Relaxed structures from a DFT study of these cases:
- HfCl4 adsorbed on a full inhibitor layer of HCOOH (bound by HCOOH + OH* → CHO2* + H2O; 4.1 per nm²) on amorphous SiO2 with 4.1 OH per nm²
- the reaction [CHO2]* + HfCl4 → Cl* + [CHO2]HfCl3 at a full inhibitor layer of HCOOH (bound by HCOOH + OH* → CHO2* + H2O; 4.1 per nm²) on amorphous SiO2 with 4.1 OH per nm²
- HfCl4 adsorbed on a full inhibitor layer of HCOOH (bound by HCOOH + OH* → CHO2* + H2O; 4.1 per nm²), less one molecule per cell, on amorphous SiO2 with 4.1 OH per nm²
- the reaction O-H* + HfCl4 → O-HfCl3* + HCl at a full inhibitor layer of HCOOH (bound by HCOOH + OH* → CHO2* + H2O; 4.1 per nm²), less one molecule per cell, on amorphous SiO2 with 4.1 OH per nm²
- the reaction [CHO2]* + HfCl4 → Cl* + [CHO2]HfCl3 at a full inhibitor layer of HCOOH (bound by HCOOH + OH* → CHO2* + H2O; 4.1 per nm²), less one molecule per cell, on amorphous SiO2 with 4.1 OH per nm²

They can include metastable forms and reference structures, such as a clean host or a free molecule. Learned potentials proposed many of the starting structures, and made any amorphous part.

A slab (C6Cl4H12HfO66Si29), relaxed in r2SCAN+rVV10 with the first 34 atoms held:
118
Lattice="12.0481 0 0 -0.1842 12.0409 0 0 0 27.5" pbc="T T F"
H 6.495 8.504 6
H 1.397 2.37 6.221
H 5.891 4.253 6.189
H 11.44 11.547 6.235
O 0.269 11.591 6.618
O 0.771 2.226 6.933
O 8.161 3.645 7.092
H 10.633 4.226 7.212
Si 6.606 3.958 7.436
Si 6.571 8.685 7.449
Si 0.771 0.764 7.654
O 7.192 10.182 7.743
H 2.94 4.14 7.884
Si 9.444 3.98 8.027
O 5.941 2.668 8.148
O 7.549 7.546 8.092
O 5.076 8.57 8.086
O 2.237 0.405 8.21
O 6.488 5.182 8.481
O 9.145 0.083 8.704
O 11.695 0.874 8.784
O 9.067 5.368 8.81
O 3.884 10.753 8.875
O 9.703 2.679 8.951
Si 7.654 6.183 8.968
Si 7.948 10.878 9
Si 3.326 0.06 9.347
Si 10.2 1.178 9.301
Si 4.285 9.267 9.312
O 8.806 9.659 9.647
O 2.968 8.441 9.835
O 6.863 11.426 10.101
O 5.329 9.28 10.562
O 2.308 11.819 10.685
Si 3.011 4.298 9.329
O 3.031 5.896 9.431
O 4.472 1.161 9.657
Si 5.356 2.514 9.658
O 4.377 3.742 9.989
O 1.799 3.628 10.171
O 7.33 6.437 10.531
Si 2.87 7.014 10.552
O 6.538 2.621 10.771
O 10.323 1.101 10.911
O 1.418 6.793 11.24
Si 9.213 9.479 11.211
O 11.719 3.273 11.544
O 10.692 10.028 11.482
O 4.153 7.01 11.555
Si 1.289 3.322 11.682
O 9.022 7.966 11.733
Si 7.104 11.466 11.707
O 9.02 3.169 11.802
Si 10.443 2.368 11.927
Si 4.975 8.382 11.91
Si 7.576 2.44 11.995
Si 7.684 7.078 11.963
Si 2.019 0.29 12.147
O 7.895 0.86 12.1
O 8.189 10.358 12.081
O 1.958 1.928 12.208
O 0.336 11.817 12.407
O 6.413 7.941 12.517
O 1.642 4.6 12.659
Si 1.151 6.157 12.703
O 5.864 11.214 12.718
Si 11.383 10.633 12.818
O 3.97 9.208 12.861
O 8.026 5.956 13.081
O 11.654 6.228 13.244
O 2.802 11.593 13.219
O 10.727 1.871 13.432
O 0.153 9.362 13.392
O 7.011 2.818 13.473
O 1.89 7.208 13.71
O 10.25 11.312 13.789
Si 3.366 10.256 13.946
Si 1.116 8.513 14.373
Si 5.931 11.237 14.358
Si 10.221 0.739 14.46
Si 8.401 5.965 14.644
O 6.177 0.714 14.846
Si 7.259 1.884 14.778
Si 11.29 6.56 14.802
O 7.206 10.289 14.789
O 8.711 1.186 14.853
O 9.726 6.849 14.936
O 2.268 9.505 14.871
O 4.58 10.615 14.937
O 5.544 5.362 14.954
O 8.818 4.425 15.078
O 0.106 7.778 15.423
C 5.938 6.352 15.502
O 7.234 6.729 15.525
O 11.727 5.171 15.618
O 11.051 0.85 15.869
H 8.632 9.462 15.949
Cl 2.461 1.025 16.005
C 7.903 10.283 15.954
H 5.316 7.065 16.057
O 11.735 10.813 16.14
O 7.034 2.763 16.174
C 0.84 4.936 16.208
O 1.28 3.808 16.261
O 4.807 2.821 16.356
H 9.721 3.212 16.443
C 9.233 4.19 16.366
H 1.355 5.799 16.646
C 11.53 11.917 16.554
C 5.914 3.039 16.808
O 7.749 11.067 16.84
O 9.078 4.969 17.255
H 12.014 0.256 17.536
Hf 2.842 2.741 17.614
H 6.09 3.486 17.79
Cl 3.494 5.018 18.038
Cl 0.909 2.511 18.936
Cl 4.217 1.657 19.172

A slab (C6Cl4H12HfO66Si29), relaxed in r2SCAN+rVV10 with the first 34 atoms held:
118
Lattice="12.0481 0 0 -0.1842 12.0409 0 0 0 27.5" pbc="T T F"
H 6.495 8.504 6
H 1.397 2.37 6.221
H 5.891 4.253 6.189
H 11.44 11.547 6.235
O 0.269 11.591 6.618
O 0.771 2.226 6.933
O 8.161 3.645 7.092
H 10.633 4.226 7.212
Si 6.606 3.958 7.436
Si 6.571 8.685 7.449
Si 0.771 0.764 7.654
O 7.192 10.182 7.743
H 2.94 4.14 7.884
Si 9.444 3.98 8.027
O 5.941 2.668 8.148
O 7.549 7.546 8.092
O 5.076 8.57 8.086
O 2.237 0.405 8.21
O 6.488 5.182 8.481
O 9.145 0.083 8.704
O 11.695 0.874 8.784
O 9.067 5.368 8.81
O 3.884 10.753 8.875
O 9.703 2.679 8.951
Si 7.654 6.183 8.968
Si 7.948 10.878 9
Si 3.326 0.06 9.347
Si 10.2 1.178 9.301
Si 4.285 9.267 9.312
O 8.806 9.659 9.647
O 2.968 8.441 9.835
O 6.863 11.426 10.101
O 5.329 9.28 10.562
O 2.308 11.819 10.685
Si 3.018 4.304 9.327
O 3.04 5.9 9.433
O 4.469 1.162 9.657
Si 5.352 2.514 9.653
O 4.381 3.745 9.989
O 1.808 3.622 10.162
O 7.322 6.435 10.528
Si 2.864 7.015 10.558
O 6.542 2.613 10.756
O 10.324 1.097 10.91
O 1.413 6.767 11.239
Si 9.211 9.485 11.219
O 11.731 3.272 11.527
O 10.677 10.038 11.545
O 4.143 7.02 11.565
O 9.028 3.182 11.747
Si 1.301 3.32 11.674
O 9.014 7.967 11.723
Si 7.103 11.473 11.704
Si 10.447 2.382 11.902
Si 4.968 8.391 11.913
Si 7.592 2.452 11.965
Si 7.672 7.085 11.957
Si 2.002 0.282 12.146
O 7.893 0.868 12.115
O 8.184 10.366 12.085
O 1.958 1.922 12.206
O 0.313 11.828 12.407
O 6.409 7.957 12.511
O 1.66 4.585 12.658
Si 1.16 6.143 12.716
O 5.849 11.207 12.689
O 3.972 9.228 12.864
Si 11.372 10.653 12.879
O 7.999 5.971 13.086
O 2.761 11.595 13.25
O 11.672 6.177 13.276
O 10.693 1.915 13.424
O 7.054 2.87 13.439
O 0.138 9.383 13.461
O 1.895 7.224 13.683
O 10.247 11.363 13.859
Si 3.349 10.254 13.959
Si 5.915 11.263 14.326
Si 1.118 8.488 14.398
Si 10.216 0.809 14.488
O 6.184 0.759 14.739
Si 8.326 6.102 14.659
Si 7.264 1.938 14.752
Si 11.251 6.542 14.814
O 7.201 10.343 14.791
O 8.72 1.273 14.942
O 5.487 5.59 14.886
O 9.696 6.932 14.875
O 2.291 9.464 14.889
O 4.564 10.667 14.933
H 4.858 2.851 15.253
O 8.573 4.584 15.262
C 5.872 6.589 15.429
O 7.162 6.981 15.438
O 0.106 7.733 15.431
O 11.402 5.118 15.648
O 0.301 11.314 15.765
O 11.068 0.988 15.887
H 5.238 7.293 15.981
C 7.719 10.341 16.047
Cl 2.558 1.997 16.148
O 6.752 2.832 16.068
C 5.464 3.125 16.12
C 0.363 4.413 16.127
H 8.468 9.545 16.145
O 1.485 4.844 16.294
C 0 0.181 16.374
H 0.062 3.391 16.365
C 8.886 4.471 16.595
H 9.198 3.448 16.834
O 7.401 11.109 16.903
O 4.979 3.657 17.098
H 0.262 0.48 17.393
O 8.822 5.381 17.36
Hf 2.871 3.621 17.947
Cl 3.375 5.864 18.444
Cl 0.737 3.339 18.947
Cl 3.91 2.342 19.579

A slab (C6Cl4H12HfO66Si29), relaxed in r2SCAN+rVV10 with the first 34 atoms held:
118
Lattice="12.0481 0 0 -0.1842 12.0409 0 0 0 27.5" pbc="T T F"
H 6.495 8.504 6
H 1.397 2.37 6.221
H 5.891 4.253 6.189
H 11.44 11.547 6.235
O 0.269 11.591 6.618
O 0.771 2.226 6.933
O 8.161 3.645 7.092
H 10.633 4.226 7.212
Si 6.606 3.958 7.436
Si 6.571 8.685 7.449
Si 0.771 0.764 7.654
O 7.192 10.182 7.743
H 2.94 4.14 7.884
Si 9.444 3.98 8.027
O 5.941 2.668 8.148
O 7.549 7.546 8.092
O 5.076 8.57 8.086
O 2.237 0.405 8.21
O 6.488 5.182 8.481
O 9.145 0.083 8.704
O 11.695 0.874 8.784
O 9.067 5.368 8.81
O 3.884 10.753 8.875
O 9.703 2.679 8.951
Si 7.654 6.183 8.968
Si 7.948 10.878 9
Si 3.326 0.06 9.347
Si 10.2 1.178 9.301
Si 4.285 9.267 9.312
O 8.806 9.659 9.647
O 2.968 8.441 9.835
O 6.863 11.426 10.101
O 5.329 9.28 10.562
O 2.308 11.819 10.685
Si 3.004 4.298 9.327
O 3.031 5.896 9.428
O 4.472 1.16 9.656
Si 5.35 2.516 9.656
O 4.366 3.74 9.988
O 1.786 3.628 10.162
O 7.331 6.439 10.532
Si 2.87 7.014 10.55
O 6.524 2.631 10.774
O 10.313 1.095 10.91
O 1.413 6.79 11.23
Si 9.213 9.487 11.215
O 11.715 3.26 11.549
O 10.691 10.033 11.504
O 4.15 7.011 11.556
Si 1.285 3.317 11.677
O 9.016 7.974 11.735
Si 7.101 11.471 11.709
O 9.01 3.182 11.759
Si 10.423 2.371 11.916
Si 4.97 8.386 11.912
Si 7.571 2.456 11.989
Si 7.68 7.083 11.965
Si 2.018 0.293 12.145
O 7.873 0.872 12.107
O 8.205 10.382 12.086
O 1.967 1.931 12.205
O 0.33 11.83 12.39
O 6.408 7.947 12.519
O 1.641 4.596 12.651
Si 1.149 6.151 12.692
O 5.865 11.187 12.713
Si 11.387 10.649 12.83
O 3.952 9.209 12.855
O 8.021 5.965 13.088
O 11.656 6.231 13.238
O 2.786 11.593 13.229
O 10.649 1.88 13.427
O 0.162 9.385 13.419
O 7.041 2.853 13.474
O 1.901 7.201 13.692
Si 3.36 10.256 13.95
O 10.31 11.325 13.861
Si 1.129 8.494 14.362
Si 5.917 11.256 14.355
Si 10.189 0.76 14.486
Si 8.393 5.979 14.653
O 6.111 0.758 14.765
Si 7.229 1.894 14.77
Si 11.293 6.547 14.801
O 7.229 10.38 14.837
O 8.664 1.15 14.895
O 9.732 6.843 14.937
O 2.268 9.494 14.88
O 4.574 10.613 14.934
O 5.588 5.321 15.013
O 8.786 4.436 15.103
O 0.118 7.767 15.417
O 7.233 6.757 15.533
O 11.729 5.149 15.593
C 5.955 6.323 15.558
O 11.109 1.024 15.829
H 5.321 6.999 16.144
Cl 2.375 0.894 16.159
O 6.982 2.75 16.175
O 1.296 3.78 16.202
C 0.819 4.894 16.225
C 7.543 10.315 16.166
H 8.363 9.611 16.336
O 4.751 2.754 16.374
C 9.194 4.206 16.392
H 9.661 3.219 16.477
C 11.148 0.126 16.842
C 5.858 2.982 16.824
H 1.277 5.73 16.767
O 10.317 11.157 16.845
O 6.981 10.96 16.999
O 9.056 4.996 17.275
H 11.832 0.457 17.63
Hf 2.796 2.709 17.648
H 6.031 3.406 17.817
Cl 3.482 4.991 18.025
Cl 0.842 2.624 18.962
Cl 4.144 1.665 19.246

A slab (C6H12O66Si29), relaxed in r2SCAN+rVV10 with the first 34 atoms held:
113
Lattice="12.0481 0 0 -0.1842 12.0409 0 0 0 25" pbc="T T F"
H 6.495 8.504 6
H 1.397 2.37 6.221
H 5.891 4.253 6.189
H 11.44 11.547 6.235
O 0.269 11.591 6.618
O 0.771 2.226 6.933
O 8.161 3.645 7.092
H 10.633 4.226 7.212
Si 6.606 3.958 7.436
Si 6.571 8.685 7.449
Si 0.771 0.764 7.654
O 7.192 10.182 7.744
H 2.94 4.14 7.884
Si 9.444 3.98 8.027
O 5.941 2.668 8.148
O 7.549 7.546 8.092
O 5.076 8.57 8.086
O 2.237 0.405 8.21
O 6.488 5.182 8.481
O 9.145 0.083 8.704
O 11.695 0.874 8.784
O 9.067 5.368 8.81
O 3.884 10.753 8.875
O 9.703 2.679 8.951
Si 7.654 6.183 8.968
Si 7.948 10.878 9.001
Si 3.326 0.06 9.347
Si 10.2 1.178 9.301
Si 4.285 9.267 9.312
O 8.806 9.659 9.647
O 2.968 8.441 9.835
O 6.863 11.426 10.101
O 5.329 9.28 10.562
O 2.308 11.819 10.685
Si 3.011 4.298 9.327
O 3.03 5.895 9.437
O 4.472 1.161 9.655
Si 5.354 2.514 9.658
O 4.375 3.742 9.988
O 1.797 3.617 10.159
O 7.319 6.435 10.528
Si 2.864 7.015 10.555
O 6.531 2.619 10.777
O 10.32 1.097 10.908
O 1.412 6.788 11.24
Si 9.191 9.479 11.222
O 11.719 3.27 11.539
O 10.66 10.026 11.533
O 4.141 7.019 11.564
Si 1.289 3.317 11.671
O 9.006 7.962 11.729
Si 7.097 11.481 11.707
O 9.02 3.184 11.761
Si 10.434 2.376 11.907
Si 4.973 8.385 11.914
Si 7.584 2.449 11.988
Si 7.673 7.069 11.963
Si 1.992 0.288 12.137
O 7.908 0.868 12.091
O 8.165 10.359 12.093
O 1.953 1.926 12.209
O 0.3 11.823 12.324
O 6.407 7.94 12.52
O 1.65 4.59 12.646
Si 1.15 6.142 12.703
O 5.844 11.259 12.711
Si 11.39 10.649 12.835
O 3.982 9.22 12.875
O 8.017 5.946 13.074
O 11.66 6.216 13.249
O 2.754 11.583 13.224
O 10.679 1.877 13.418
O 0.186 9.395 13.413
O 7.059 2.835 13.472
O 1.902 7.199 13.696
Si 3.344 10.26 13.948
O 10.328 11.313 13.901
Si 5.884 11.315 14.349
Si 1.129 8.487 14.363
Si 10.205 0.768 14.476
Si 8.407 5.962 14.636
O 6.115 0.799 14.82
Si 7.264 1.923 14.803
Si 11.277 6.541 14.806
O 7.179 10.399 14.812
O 8.678 1.124 14.875
O 5.562 5.27 14.874
O 9.712 6.889 14.89
O 2.277 9.477 14.891
O 4.537 10.688 14.938
O 8.846 4.429 15.072
O 1.002 0.438 15.242
O 0.099 7.779 15.413
O 11.659 5.161 15.611
C 5.947 6.175 15.556
O 7.217 6.64 15.553
O 10.98 0.993 15.923
C 0.256 0.832 16.096
O 7.033 2.817 16.149
C 7.599 10.319 16.096
H 8.417 9.592 16.183
H 5.335 6.745 16.265
C 9.243 4.213 16.366
H 9.636 3.199 16.486
H 5.206 2.095 16.771
C 0.269 4.908 16.767
C 5.921 2.913 16.937
O 7.139 10.958 16.996
H 0.552 1.107 17.113
O 0.417 3.794 17.165
O 9.19 5.047 17.218
H 0.641 5.812 17.27
O 5.789 3.8 17.717

A slab (C6H12O66Si29), relaxed in r2SCAN+rVV10 with the first 34 atoms held:
113
Lattice="12.0481 0 0 -0.1842 12.0409 0 0 0 25" pbc="T T F"
H 6.495 8.504 6
H 1.397 2.37 6.221
H 5.891 4.253 6.189
H 11.44 11.547 6.235
O 0.269 11.591 6.618
O 0.771 2.226 6.933
O 8.161 3.645 7.092
H 10.633 4.226 7.212
Si 6.606 3.958 7.436
Si 6.571 8.685 7.449
Si 0.771 0.764 7.654
O 7.192 10.182 7.744
H 2.94 4.14 7.884
Si 9.444 3.98 8.027
O 5.941 2.668 8.148
O 7.549 7.546 8.092
O 5.076 8.57 8.086
O 2.237 0.405 8.21
O 6.488 5.182 8.481
O 9.145 0.083 8.704
O 11.695 0.874 8.784
O 9.067 5.368 8.81
O 3.884 10.753 8.875
O 9.703 2.679 8.951
Si 7.654 6.183 8.968
Si 7.948 10.878 9.001
Si 3.326 0.06 9.347
Si 10.2 1.178 9.301
Si 4.285 9.267 9.312
O 8.806 9.659 9.647
O 2.968 8.441 9.835
O 6.863 11.426 10.101
O 5.329 9.28 10.562
O 2.308 11.819 10.685
Si 3.007 4.295 9.328
O 3.017 5.893 9.434
O 4.473 1.163 9.658
Si 5.358 2.517 9.664
O 4.374 3.745 9.987
O 1.797 3.612 10.167
O 7.32 6.42 10.534
Si 2.861 7.013 10.554
O 6.522 2.636 10.802
O 10.315 1.086 10.908
Si 9.204 9.475 11.216
O 1.413 6.779 11.25
O 10.687 9.99 11.517
O 11.722 3.25 11.556
O 4.145 7.013 11.555
Si 1.291 3.305 11.679
O 8.998 7.96 11.721
Si 7.102 11.473 11.706
O 9.028 3.172 11.773
Si 10.437 2.353 11.922
Si 4.958 8.39 11.907
Si 7.585 2.455 12.01
Si 7.656 7.083 11.961
Si 2.001 0.28 12.143
O 7.881 0.869 12.105
O 8.2 10.379 12.086
O 1.96 1.918 12.219
O 0.312 11.802 12.319
O 6.402 7.976 12.501
O 1.653 4.576 12.659
Si 1.159 6.133 12.715
O 5.851 11.211 12.7
Si 11.415 10.612 12.821
O 3.953 9.212 12.861
O 7.953 6.01 13.139
O 2.769 11.585 13.23
O 11.676 6.195 13.279
O 10.682 1.841 13.429
O 0.219 9.361 13.392
O 7.114 2.844 13.519
O 1.929 7.178 13.704
Si 3.348 10.254 13.949
O 10.349 11.265 13.885
Si 5.902 11.283 14.338
Si 1.154 8.467 14.367
Si 10.23 0.711 14.481
Si 8.276 6.305 14.696
O 6.124 0.777 14.776
Si 7.305 1.865 14.813
Si 11.22 6.591 14.803
O 9.695 7.075 14.799
O 7.218 10.4 14.795
O 8.7 1.048 14.876
O 2.288 9.47 14.898
O 4.56 10.647 14.93
O 5.373 6.035 14.953
O 1.023 0.363 15.23
C 5.851 7.041 15.395
O 7.168 7.331 15.368
O 0.126 7.761 15.414
O 8.407 4.886 15.504
O 11.357 5.229 15.718
O 11.001 0.886 15.932
H 5.143 3.253 15.931
H 5.288 7.854 15.874
H 1.345 5.267 16.05
C 0.27 0.696 16.105
C 7.61 10.305 16.091
O 7.111 2.685 16.208
C 0.445 4.636 16.153
H 8.502 9.672 16.175
C 6.024 3.416 16.57
O 0.448 3.536 16.611
C 8.785 4.929 16.826
O 7.049 10.845 16.997
H 0.559 0.879 17.144
H 8.952 3.921 17.208
O 8.913 5.949 17.431
O 6.055 4.156 17.502

A slab (C6H12O66Si29), relaxed in r2SCAN+rVV10 with the first 34 atoms held:
113
Lattice="12.0481 0 0 -0.1842 12.0409 0 0 0 25" pbc="T T F"
H 6.495 8.504 6
H 1.397 2.37 6.221
H 5.891 4.253 6.189
H 11.44 11.547 6.235
O 0.269 11.591 6.618
O 0.771 2.226 6.933
O 8.161 3.645 7.092
H 10.633 4.226 7.212
Si 6.606 3.958 7.436
Si 6.571 8.685 7.449
Si 0.771 0.764 7.654
O 7.192 10.182 7.744
H 2.94 4.14 7.884
Si 9.444 3.98 8.027
O 5.941 2.668 8.148
O 7.549 7.546 8.092
O 5.076 8.57 8.086
O 2.237 0.405 8.21
O 6.488 5.182 8.481
O 9.145 0.083 8.704
O 11.695 0.874 8.784
O 9.067 5.368 8.81
O 3.884 10.753 8.875
O 9.703 2.679 8.951
Si 7.654 6.183 8.968
Si 7.948 10.878 9.001
Si 3.326 0.06 9.347
Si 10.2 1.178 9.301
Si 4.285 9.267 9.312
O 8.806 9.659 9.647
O 2.968 8.441 9.835
O 6.863 11.426 10.101
O 5.329 9.28 10.562
O 2.308 11.819 10.685
Si 3.005 4.295 9.328
O 3.007 5.892 9.44
O 4.472 1.163 9.657
Si 5.356 2.517 9.662
O 4.374 3.746 9.986
O 1.795 3.605 10.16
O 7.318 6.434 10.529
Si 2.858 7.015 10.557
O 6.526 2.631 10.792
O 10.315 1.094 10.909
Si 9.208 9.482 11.215
O 1.409 6.786 11.258
O 10.687 10.007 11.52
O 11.721 3.26 11.554
O 4.146 7.011 11.553
Si 1.292 3.305 11.674
O 9.008 7.967 11.722
Si 7.101 11.473 11.706
O 9.02 3.172 11.787
Si 10.435 2.362 11.921
Si 4.963 8.385 11.907
Si 7.575 2.451 12.011
Si 7.667 7.088 11.955
Si 2.005 0.28 12.145
O 7.883 0.867 12.106
O 8.197 10.377 12.085
O 1.955 1.917 12.216
O 0.316 11.805 12.336
O 6.406 7.965 12.509
O 1.663 4.576 12.65
Si 1.167 6.13 12.721
O 5.854 11.205 12.704
Si 11.405 10.626 12.833
O 3.955 9.209 12.856
O 8 5.988 13.095
O 2.777 11.586 13.23
O 11.692 6.161 13.316
O 10.694 1.854 13.429
O 0.194 9.366 13.41
O 7.065 2.835 13.506
O 1.923 7.187 13.706
Si 3.352 10.252 13.947
O 10.321 11.286 13.879
Si 5.912 11.258 14.342
Si 1.148 8.477 14.369
Si 10.211 0.734 14.477
Si 8.351 6.139 14.658
O 6.146 0.736 14.808
Si 7.262 1.882 14.813
O 5.37 5.931 14.838
Si 11.268 6.556 14.847
O 7.221 10.35 14.784
O 8.692 1.111 14.879
O 9.72 6.973 14.885
O 2.288 9.473 14.893
O 4.568 10.623 14.932
O 8.645 4.628 15.235
O 0.971 0.179 15.279
C 5.892 6.867 15.368
O 7.227 7.057 15.441
O 0.133 7.769 15.429
H 1.457 4.956 15.725
O 11.456 5.229 15.801
O 10.99 0.905 15.926
H 5.365 7.692 15.866
C 0.24 0.617 16.126
O 4.85 3.117 16.064
C 0.516 4.501 16.076
H 8.535 9.592 16.111
C 7.655 10.247 16.061
O 7.068 2.698 16.229
C 8.967 4.438 16.554
C 5.872 3.168 16.675
O 0.45 3.463 16.657
H 9.499 3.493 16.689
O 7.145 10.797 16.992
H 0.532 0.827 17.159
O 8.692 5.221 17.412
H 6 3.6 17.676

A slab (C6H12O66Si29), relaxed in r2SCAN+rVV10 with the first 34 atoms held:
113
Lattice="12.0481 0 0 -0.1842 12.0409 0 0 0 25" pbc="T T F"
H 6.495 8.504 6
H 1.397 2.37 6.221
H 5.891 4.253 6.189
H 11.44 11.547 6.235
O 0.269 11.591 6.618
O 0.771 2.226 6.933
O 8.161 3.645 7.092
H 10.633 4.226 7.212
Si 6.606 3.958 7.436
Si 6.571 8.685 7.449
Si 0.771 0.764 7.654
O 7.192 10.182 7.744
H 2.94 4.14 7.884
Si 9.444 3.98 8.027
O 5.941 2.668 8.148
O 7.549 7.546 8.092
O 5.076 8.57 8.086
O 2.237 0.405 8.21
O 6.488 5.182 8.481
O 9.145 0.083 8.704
O 11.695 0.874 8.784
O 9.067 5.368 8.81
O 3.884 10.753 8.875
O 9.703 2.679 8.951
Si 7.654 6.183 8.968
Si 7.948 10.878 9.001
Si 3.326 0.06 9.347
Si 10.2 1.178 9.301
Si 4.285 9.267 9.312
O 8.806 9.659 9.647
O 2.968 8.441 9.835
O 6.863 11.426 10.101
O 5.329 9.28 10.562
O 2.308 11.819 10.685
Si 3.009 4.298 9.327
O 3.024 5.895 9.44
O 4.471 1.162 9.655
Si 5.354 2.515 9.658
O 4.375 3.744 9.988
O 1.796 3.613 10.157
O 7.319 6.436 10.528
Si 2.861 7.016 10.558
O 6.531 2.621 10.776
O 10.321 1.099 10.907
O 1.411 6.791 11.247
Si 9.191 9.48 11.222
O 11.72 3.272 11.54
O 10.66 10.027 11.533
O 4.141 7.019 11.565
Si 1.29 3.317 11.671
O 9.006 7.963 11.729
Si 7.097 11.482 11.707
O 9.02 3.186 11.76
Si 10.434 2.378 11.906
Si 4.973 8.385 11.914
Si 7.585 2.45 11.987
Si 7.674 7.07 11.962
Si 1.993 0.289 12.137
O 7.91 0.869 12.088
O 8.164 10.359 12.093
O 1.955 1.926 12.209
O 0.3 11.824 12.323
O 6.408 7.939 12.519
O 1.657 4.589 12.643
Si 1.153 6.14 12.71
O 5.845 11.263 12.713
Si 11.392 10.649 12.834
O 3.984 9.221 12.878
O 8.021 5.946 13.071
O 2.754 11.583 13.225
O 11.665 6.206 13.261
O 10.678 1.877 13.416
O 0.189 9.395 13.41
O 7.057 2.835 13.47
O 1.903 7.199 13.703
Si 3.345 10.261 13.949
O 10.33 11.313 13.902
Si 1.13 8.489 14.365
Si 5.883 11.319 14.35
Si 10.203 0.768 14.474
Si 8.412 5.958 14.632
O 6.112 0.802 14.823
Si 7.263 1.924 14.803
Si 11.281 6.54 14.816
O 7.178 10.403 14.817
O 8.675 1.122 14.87
O 5.561 5.274 14.858
O 9.714 6.887 14.893
O 2.277 9.48 14.892
O 4.537 10.69 14.939
O 8.854 4.424 15.06
O 1 0.471 15.232
O 0.096 7.786 15.415
C 5.946 6.183 15.535
O 7.221 6.634 15.547
O 11.678 5.17 15.631
O 10.975 1.001 15.922
C 0.254 0.861 16.089
O 7.04 2.822 16.147
C 7.595 10.327 16.102
H 5.33 6.768 16.228
H 8.408 9.594 16.194
C 9.248 4.202 16.352
H 9.645 3.189 16.469
H 5.239 2.077 16.818
C 0.172 4.96 16.857
C 5.938 2.914 16.952
O 7.139 10.974 16.997
H 0.553 1.146 17.103
O 9.191 5.031 17.209
O 0.393 3.859 17.254
H 0.378 5.885 17.412
O 5.801 3.817 17.711

A slab (C6Cl4H12HfO66Si29), relaxed in r2SCAN+rVV10 with the first 34 atoms held:
118
Lattice="12.0481 0 0 -0.1842 12.0409 0 0 0 27.5" pbc="T T F"
H 6.495 8.504 6
H 1.397 2.37 6.221
H 5.891 4.253 6.189
H 11.44 11.547 6.235
O 0.269 11.591 6.618
O 0.771 2.226 6.933
O 8.161 3.645 7.092
H 10.633 4.226 7.212
Si 6.606 3.958 7.436
Si 6.571 8.685 7.449
Si 0.771 0.764 7.654
O 7.192 10.182 7.743
H 2.94 4.14 7.884
Si 9.444 3.98 8.027
O 5.941 2.668 8.148
O 7.549 7.546 8.092
O 5.076 8.57 8.086
O 2.237 0.405 8.21
O 6.488 5.182 8.481
O 9.145 0.083 8.704
O 11.695 0.874 8.784
O 9.067 5.368 8.81
O 3.884 10.753 8.875
O 9.703 2.679 8.951
Si 7.654 6.183 8.968
Si 7.948 10.878 9
Si 3.326 0.06 9.347
Si 10.2 1.178 9.301
Si 4.285 9.267 9.312
O 8.806 9.659 9.647
O 2.968 8.441 9.835
O 6.863 11.426 10.101
O 5.329 9.28 10.562
O 2.308 11.819 10.685
Si 3.009 4.301 9.328
O 3.018 5.899 9.441
O 4.472 1.163 9.655
Si 5.35 2.52 9.659
O 4.379 3.753 9.978
O 1.802 3.619 10.166
O 7.318 6.435 10.526
Si 2.854 7.018 10.56
O 6.53 2.634 10.778
O 10.306 1.085 10.909
O 1.398 6.803 11.241
Si 9.198 9.48 11.219
O 11.716 3.261 11.52
O 10.674 10.011 11.525
O 4.133 7.019 11.571
Si 1.287 3.316 11.676
O 9.001 7.967 11.734
Si 7.097 11.477 11.706
O 9.024 3.179 11.751
Si 10.437 2.369 11.9
Si 4.964 8.388 11.915
Si 7.583 2.462 11.983
Si 7.667 7.075 11.956
Si 1.997 0.289 12.14
O 7.87 0.874 12.114
O 8.188 10.378 12.092
O 1.934 1.922 12.21
O 0.304 11.815 12.319
O 6.405 7.946 12.509
O 1.601 4.601 12.65
Si 1.112 6.153 12.698
O 5.85 11.213 12.706
Si 11.407 10.633 12.826
O 3.971 9.216 12.879
O 8.006 5.936 13.06
O 11.618 6.249 13.236
O 2.752 11.576 13.226
O 10.684 1.872 13.412
O 0.199 9.382 13.405
O 7.113 2.865 13.49
O 4.258 3.4 13.702
O 1.879 7.184 13.707
O 10.345 11.297 13.897
Si 3.333 10.253 13.956
Si 5.883 11.278 14.338
H 3.803 5.252 14.405
Si 1.124 8.477 14.381
Si 10.24 0.753 14.471
C 4.139 4.214 14.579
Si 8.361 5.976 14.631
O 6.153 0.764 14.799
Si 7.296 1.881 14.755
Si 11.244 6.556 14.799
O 7.172 10.362 14.832
O 8.708 1.103 14.879
O 9.67 6.892 14.899
O 2.268 9.474 14.901
O 4.534 10.679 14.942
O 8.785 4.438 15.086
O 1.027 0.45 15.237
O 0.061 7.79 15.412
O 11.612 5.16 15.574
Cl 6.775 6.706 15.641
O 11.001 0.975 15.923
O 4.401 3.966 15.858
C 0.281 0.826 16.098
O 6.97 2.753 16.145
C 7.666 10.366 16.083
H 8.464 9.619 16.183
C 9.211 4.213 16.363
H 9.643 3.21 16.456
C 0.102 4.83 16.777
Cl 3.202 6.588 16.989
O 7.294 11.093 16.961
H 0.573 1.087 17.12
O 0.19 3.687 17.104
C 6.427 2.22 17.22
O 9.133 5.019 17.241
H 6.669 1.173 17.436
H 0.434 5.69 17.371
Hf 4.38 4.662 17.713
O 5.704 2.87 17.953
Cl 6.034 5.755 18.946
Cl 2.806 3.645 19.068
